Relaxed surfaces of Ca3Zr5O13 (P-1)

Miller indices refer to the conventional cell with roughly a = 6.1 Å, b = 5.6 Å, c = 19.3 Å, alpha = 89.4°, beta = 97.0°, gamma = 61.7°. A slab's termination, or an adsorbate's site, needn't be the most stable one. Unless it was free, the lattice is the bulk crystal's, which may come from another functional.

A (104) slab (24 Ca, 104 O and 40 Zr atoms), relaxed in r2SCAN with the first 70 atoms held:
168
Lattice="5.5604 0 0 0.1691 30.7684 0 0 0 28.3557" pbc="T T F"
O 4.991 27.342 11.815
Zr 2.799 4.442 11.922
O 0.944 12.174 11.898
Zr 5.64 25.417 11.928
O 2.228 6.348 12.038
Ca 5.527 10.152 12.067
Ca 2.817 20.043 12.244
O 3.832 22.015 12.239
Zr 2.807 8.392 12.346
Zr 0.1 14.193 12.273
Ca 0.169 29.669 12.33
O 0.933 0.934 12.352
O 5.104 16.151 12.41
Zr 2.881 23.829 12.468
Zr 5.536 2.749 12.575
O 3.313 10.426 12.632
Zr 5.61 18.186 12.697
O 1.924 25.643 12.69
Ca 2.857 27.678 12.713
O 4.585 4.563 12.804
Ca 0.039 6.535 12.799
Zr 2.756 12.384 12.769
Ca 2.89 16.426 12.975
O 0.628 20.23 13.005
Zr 2.777 1.16 13.114
O 1.913 14.404 13.145
Zr 5.618 22.136 13.121
O 3.595 30.004 13.227
O 1.862 3.255 13.427
O 1.015 8.66 13.385
O 4.699 24.382 13.426
O 3.824 18.563 13.674
O 4.561 13.234 13.876
O 3.894 7.828 14.136
O 4.466 2.009 14.185
O 1.835 22.94 14.22
O 1.264 28.759 14.171
O 1.169 17.535 14.48
O 1.906 12.206 14.682
O 1.031 6.387 14.93
O 3.867 27.513 14.928
O 4.714 22.108 14.971
O 2.134 0.765 15.128
Zr 0.111 8.632 15.235
O 3.817 16.365 15.211
Zr 2.953 29.608 15.241
O 5.101 10.539 15.351
Ca 2.839 14.342 15.38
Ca 2.873 3.091 15.643
Zr 2.973 18.384 15.586
Ca 5.69 24.233 15.557
O 1.145 26.206 15.552
O 3.806 5.125 15.665
Zr 0.119 12.583 15.659
O 2.416 20.342 15.723
Zr 0.193 28.019 15.781
Zr 2.849 6.94 15.888
O 0.626 14.617 15.945
Ca 5.561 1.1 16.026
Zr 2.923 22.376 16.01
O 4.797 29.834 16.003
O 1.897 8.754 16.117
Ca 2.912 10.726 16.112
Zr 5.629 16.575 16.082
Ca 0.203 20.617 16.288
O 3.501 24.42 16.318
Zr 0.089 5.351 16.427
Zr 2.931 26.327 16.434
O 0.739 3.426 16.54
O 4.786 18.594 16.458
O 1.072 20.419 7.558
O 3.951 30.247 7.698
O 1.531 4.079 8.099
O 1.04 9.144 8.086
O 3.637 19.053 8.332
O 0.909 28.874 8.299
O 4.305 13.88 8.377
O 3.573 8.134 8.492
Ca 2.47 6.108 8.631
Zr 2.615 21.18 8.56
O 2.148 23.127 8.649
Zr 5.308 0.152 8.727
O 4.891 2.175 8.8
Ca 5.323 15.839 8.946
O 0.904 17.749 8.876
O 2.169 11.968 9.047
Zr 5.503 19.608 8.98
O 3.735 27.423 8.987
Zr 2.588 9.907 9.089
Zr 2.768 29.332 9.075
O 4.559 21.433 9.184
Ca 2.753 25.348 9.155
O 1.695 0.41 9.304
Ca 2.676 2.414 9.307
Zr 5.553 4.147 9.252
O 0.294 6.268 9.251
Zr 5.342 8.28 9.379
Ca 5.518 12.268 9.466
Ca 5.623 23.281 9.547
Zr 2.818 13.894 9.607
O 3.205 16.023 9.706
O 4.541 10.273 9.792
Zr 2.68 17.968 9.794
Zr 5.588 27.762 9.773
O 0.66 25.776 9.855
O 3.569 4.582 9.984
O 1.775 20.214 10.099
O 4.659 29.811 10.215
O 0.851 14.385 10.268
O 1.656 9.093 10.678
O 1.721 28.562 10.832
O 1.029 3.613 10.883
O 4.499 18.726 10.927
O 3.964 24.538 10.853
O 3.889 13.304 11.205
O 4.566 8.043 11.373
O 3.705 2.244 11.603
O 0.996 23.328 11.627
O 1.826 17.927 11.68
O 4.733 7.441 16.729
O 3.903 12.842 16.675
O 2.024 28.525 16.753
O 1.163 22.725 16.983
O 1.84 17.464 17.151
O 1.231 12.043 17.429
O 4.008 2.207 17.523
O 1.765 6.23 17.502
O 4.7 27.155 17.472
O 4.074 21.676 17.678
O 1.07 0.958 18.141
O 4.878 16.383 18.087
O 3.955 10.555 18.256
O 2.16 26.186 18.371
O 5.069 4.993 18.5
Zr 0.141 3.006 18.583
Zr 3.05 12.8 18.562
O 1.189 20.496 18.564
O 2.524 14.746 18.65
Zr 2.911 16.875 18.749
Ca 0.107 7.488 18.809
Ca 0.211 18.501 18.89
Zr 0.388 22.489 18.976
Ca 3.054 28.354 19.049
O 5.436 24.5 19.104
Zr 0.177 26.622 19.104
O 4.034 30.359 19.052
Ca 2.976 5.42 19.2
O 1.171 9.336 19.172
Zr 2.962 1.437 19.28
O 3.561 18.8 19.309
Zr 3.142 20.861 19.266
O 1.994 3.345 19.369
Zr 0.227 11.161 19.376
Ca 0.407 14.93 19.409
O 4.826 13.019 19.48
O 0.838 28.593 19.556
Zr 0.421 30.616 19.628
O 3.582 7.642 19.707
Ca 3.259 24.66 19.725
Zr 3.114 9.589 19.796
O 2.157 22.634 19.864
O 2.093 11.715 20.023
O 1.425 16.889 19.978
O 4.821 1.894 20.057
O 4.689 21.625 20.27
O 4.198 26.69 20.257
O 1.779 0.521 20.658
O 4.657 10.35 20.798

A (111) slab (18 Ca, 78 O and 30 Zr atoms), relaxed in r2SCAN:
126
Lattice="5.98 0 0 -0.0651 20.0121 0 0 0 29.8612" pbc="T T F"
O 5.695 5.704 7.424
Ca 0.665 7.901 7.576
O 4.595 8.083 8.295
O 3.121 4.218 8.448
Zr 4.054 6.077 8.423
Ca 0.882 4.276 8.731
O 0.645 9.979 8.691
O 2.045 6.71 8.754
Ca 4.705 14.236 8.826
O 2.415 13.661 8.917
O 3.505 10.751 9.01
O 5.518 19.47 9.136
O 3.685 16.185 9.224
Zr 1.764 11.674 9.27
O 0.52 16.092 9.377
O 5.822 12.508 9.457
Zr 4.88 9.523 9.718
Zr 5.1 17.56 9.664
Zr 4.074 0.583 9.916
O 2.494 1.89 9.988
O 5.19 2.439 10.005
O 3.143 18.752 10.112
Zr 2.143 15.218 10.211
O 4.492 5.554 10.294
Zr 3.592 3.644 10.389
Zr 1.869 6.985 10.756
O 3.365 8.308 10.815
O 1.581 4.827 10.852
O 0.269 8.048 10.851
O 1.653 11.666 11.227
O 4.005 13.868 11.225
Ca 0.812 1.172 11.349
Zr 5.583 12.642 11.449
O 0.941 14.257 11.569
O 5.122 17.568 11.61
O 4.889 10.644 11.673
O 4.44 0.372 11.855
Zr 3.265 18.427 12.124
Ca 4.732 6.988 12.211
Ca 2.623 9.947 12.209
O 2.456 16.52 12.216
O 3.32 3.512 12.424
O 1.568 19.465 12.593
Ca 0.16 16.014 12.845
Zr 1.566 4.456 12.927
O 2.35 6.514 12.855
Ca 2.535 13.166 12.901
O 0.641 2.598 13.154
O 5.7 5.339 13.395
Ca 4.343 1.927 13.631
O 4.042 8.663 13.637
O -0.01 12.335 13.59
O 1.075 9.159 13.72
Zr 5.348 10.267 13.852
O 3.31 11.288 14.021
O 1.546 14.688 14.284
O 4.573 15.034 14.267
O 3.37 18.222 14.256
Zr 2.937 16.16 14.506
Zr 2.426 7.825 14.617
Zr 1.357 19.245 14.591
O 0.767 17.296 14.799
O 5.856 0.502 14.916
O 2.622 0.995 14.945
O 1.666 4.213 15.062
Zr 0.008 13.684 15.244
Zr 1.077 2.264 15.27
Zr 5.477 5.349 15.356
O 5.044 3.287 15.605
O 3.841 6.476 15.594
O 0.888 6.821 15.577
O 5.103 10.221 15.84
Zr 3.066 11.242 16.009
O 1.359 12.35 16.141
O 4.372 12.846 16.225
Ca 4.071 19.582 16.23
O 2.444 9.174 16.271
O 2.714 16.17 16.466
O 1.793 18.912 16.707
Zr 0.868 17.053 16.935
Ca 2.273 5.495 17.016
Ca 5.879 8.343 16.961
O 0.084 14.996 17.006
O 0.866 2.044 17.268
O 5.094 17.997 17.437
O 5.958 4.989 17.646
Zr 5.149 3.082 17.738
Ca 5.79 11.562 17.652
Ca 3.682 14.521 17.65
O 4.039 1.125 18.006
O 3.525 10.865 18.189
O 3.292 3.941 18.251
O 1.492 7.252 18.292
Zr 2.831 8.868 18.412
Ca 1.686 0.325 18.512
O 4.409 7.641 18.636
O 0.78 9.843 18.634
O 5.049 13.201 19.046
O 2.165 13.461 19.01
O 0.853 16.682 19.01
Zr 0.565 14.524 19.106
Zr 4.822 17.865 19.472
Zr 0.29 6.291 19.65
O 3.921 15.955 19.568
O 5.27 2.757 19.749
Zr 4.405 0.914 19.945
O 3.224 19.07 19.856
O -0.061 19.619 19.873
Zr 3.534 11.986 20.143
Zr 3.314 3.949 20.197
O 2.592 9.001 20.404
O 1.914 5.417 20.484
O 4.729 5.324 20.637
Zr 0.669 9.835 20.592
O 2.896 2.039 20.725
O 0.019 7.849 20.944
O 4.909 10.758 20.851
Ca 3.709 7.273 21.035
O 0.389 14.799 21.107
Ca 1.552 17.233 21.13
O 1.788 11.53 21.17
Zr 4.36 15.432 21.439
O 5.293 17.291 21.413
O 3.819 13.426 21.566
Ca 1.769 13.608 22.285
O 2.718 15.805 22.437

A (10-1) slab (12 Ca, 52 O and 20 Zr atoms), relaxed in r2SCAN with the first 28 atoms held:
84
Lattice="5.5604 0 0 2.4855 19.2545 0 0 0 25.5603" pbc="T T F"
Zr 5.494 6.568 11.125
O 3.13 13.463 11.057
O 4.62 18.826 11.275
O 1.727 9.659 11.41
O 1.021 4.74 11.552
Zr 5.536 2.781 11.681
O 4.466 1.018 11.865
O 3.703 5.811 11.885
Ca 2.486 18.225 12.021
O 6.334 15.032 12.202
Ca 2.654 7.705 12.497
O 4.918 11.182 12.539
O 1.862 2.305 12.551
Zr 2.799 4.205 12.804
Zr 2.56 14.335 12.756
O 6.001 7.359 13.021
O 3.496 16.236 13.009
Ca 2.705 10.836 13.064
O 4.585 3.508 13.358
Ca 2.873 0.315 13.539
O 1.656 12.73 13.675
O 6.453 17.522 13.695
Zr 5.383 15.76 13.879
O 4.337 13.8 14.008
O 3.631 8.882 14.15
O 3.224 18.969 14.285
Zr 5.425 11.973 14.435
O 2.228 5.077 14.503
O 1.521 6.263 7.498
O 3.523 12.551 7.676
Ca 4.956 10.937 7.758
O 6.356 17.268 7.758
O 4.084 8.713 7.851
Zr 5.854 7.458 8.201
O 3.441 18.217 8.299
Ca 5.491 0.822 8.379
O 6.651 9.382 8.545
Zr 2.335 16.465 8.746
O 7.191 14.508 8.882
O 3.383 0.65 8.956
Zr 2.469 12.732 9.243
O 4.696 6.204 9.29
Zr 5.203 17.831 9.271
Zr 2.881 8.956 9.419
Ca 2.673 5.184 9.535
O 4.214 16.063 9.594
O 3.676 10.783 9.714
O 6.163 11.928 9.656
O 0.921 2.15 9.915
O 1.617 7.233 10.078
Ca 5.363 14.355 10.291
O 6.987 17.192 10.3
Zr 2.744 1.451 10.65
O 3.706 3.358 10.709
O 4.466 8.489 10.867
Zr 5.512 10.368 10.862
Zr 5.407 8.172 14.698
O 6.453 10.051 14.693
O 7.213 15.183 14.851
Zr 2.614 17.089 14.91
O 3.932 1.348 15.261
Ca 5.556 4.186 15.269
O 3.742 11.308 15.482
O 4.438 16.39 15.646
O 1.683 7.757 15.846
O 4.756 6.613 15.904
O 1.144 2.478 15.966
Ca 2.685 13.356 16.025
Zr 2.478 9.584 16.141
Zr 0.156 0.709 16.289
Zr 2.89 5.808 16.317
O 6.223 12.336 16.27
O 7.536 17.89 16.604
O 3.728 4.032 16.679
Zr 3.023 2.075 16.815
O 4.268 9.159 17.015
Ca 5.428 17.718 17.181
O 1.918 0.324 17.262
Zr 5.065 11.082 17.359
O 1.275 9.828 17.71
O 4.563 1.273 17.803
Ca 5.962 7.604 17.802
O 1.835 5.99 17.884
O 3.837 12.277 18.062
